Relaxed structures from a DFT study of the fcc Ir(111) / 6.9 B atoms per nm² / fcc Ir(111) junction

They can include metastable forms and reference structures, such as a clean host or a free molecule. Learned potentials proposed many of the starting structures, and made any amorphous part.

One of the parted halves (B3Ir45), relaxed in r2SCAN with the first 18 atoms held:
48
Lattice="8.1564 0 0 -4.0782 7.0637 0 0 0 34" pbc="T T F"
Ir 0 1.57 6.5
Ir 2.719 1.57 6.5
Ir 5.438 1.57 6.5
Ir -1.359 3.924 6.5
Ir 1.359 3.924 6.5
Ir 4.078 3.924 6.5
Ir -2.719 6.279 6.5
Ir 0 6.279 6.5
Ir 2.719 6.279 6.5
Ir 1.359 0.785 8.72
Ir 4.078 0.785 8.72
Ir 6.797 0.785 8.72
Ir 0 3.139 8.72
Ir 2.719 3.139 8.72
Ir 5.438 3.139 8.72
Ir -1.359 5.494 8.72
Ir 1.359 5.494 8.72
Ir 4.078 5.494 8.72
Ir -0.003 0.008 10.919
Ir -1.355 2.35 10.919
Ir 1.348 2.349 10.918
Ir 4.076 2.363 10.92
Ir -0.003 4.717 10.92
Ir 2.724 4.704 10.92
Ir 5.427 4.704 10.918
Ir -1.354 7.059 10.919
Ir 1.349 7.058 10.918
Ir -0.004 1.569 13.133
Ir 2.716 1.571 13.14
Ir 5.436 1.569 13.14
Ir -1.362 3.925 13.14
Ir 1.358 3.925 13.14
Ir 4.074 3.924 13.133
Ir -2.721 6.279 13.14
Ir -0.005 6.278 13.132
Ir 2.716 6.28 13.14
Ir 1.401 0.76 15.372
Ir 4.075 0.838 15.372
Ir 6.743 0.756 15.371
Ir 2.665 3.111 15.372
Ir 5.48 3.114 15.372
Ir -0.003 3.192 15.371
Ir -1.413 5.466 15.37
Ir 1.401 5.469 15.372
Ir 4.076 5.547 15.372
B -0.007 1.569 16.544
B 4.071 3.925 16.545
B -0.008 6.277 16.545

One of the parted halves (BIr45), relaxed in r2SCAN with the first 18 atoms held:
46
Lattice="8.1564 0 0 -4.0782 7.0637 0 0 0 34" pbc="T T F"
Ir 1.359 0.785 24.812
Ir 4.078 0.785 24.812
Ir 6.797 0.785 24.812
Ir 0 3.139 24.812
Ir 2.719 3.139 24.812
Ir 5.438 3.139 24.812
Ir -1.359 5.494 24.812
Ir 1.359 5.494 24.812
Ir 4.078 5.494 24.812
Ir 0 1.57 27.032
Ir 2.719 1.57 27.032
Ir 5.438 1.57 27.032
Ir -1.359 3.924 27.032
Ir 1.359 3.924 27.032
Ir 4.078 3.924 27.032
Ir -2.719 6.279 27.032
Ir 0 6.279 27.032
Ir 2.719 6.279 27.032
B 5.434 1.566 17.029
Ir 3.998 0.737 18.155
Ir 6.87 0.738 18.157
Ir 1.356 0.787 18.21
Ir 0.023 3.151 18.225
Ir 2.686 3.153 18.223
Ir 5.435 3.223 18.157
Ir -1.358 5.488 18.21
Ir 1.356 5.457 18.224
Ir 4.067 5.485 18.211
Ir -0.012 1.571 20.387
Ir 2.732 1.569 20.385
Ir 5.436 1.568 20.405
Ir -1.363 3.911 20.387
Ir 1.358 3.922 20.386
Ir 4.082 3.911 20.388
Ir -2.72 6.277 20.395
Ir 0.007 6.288 20.385
Ir 2.711 6.287 20.388
Ir -1.357 2.355 22.605
Ir 1.358 2.358 22.611
Ir 4.074 2.355 22.604
Ir -2.72 4.711 22.605
Ir 0.003 4.705 22.611
Ir 2.714 4.706 22.611
Ir -4.076 7.061 22.605
Ir -1.362 7.061 22.605
Ir 1.358 7.059 22.604
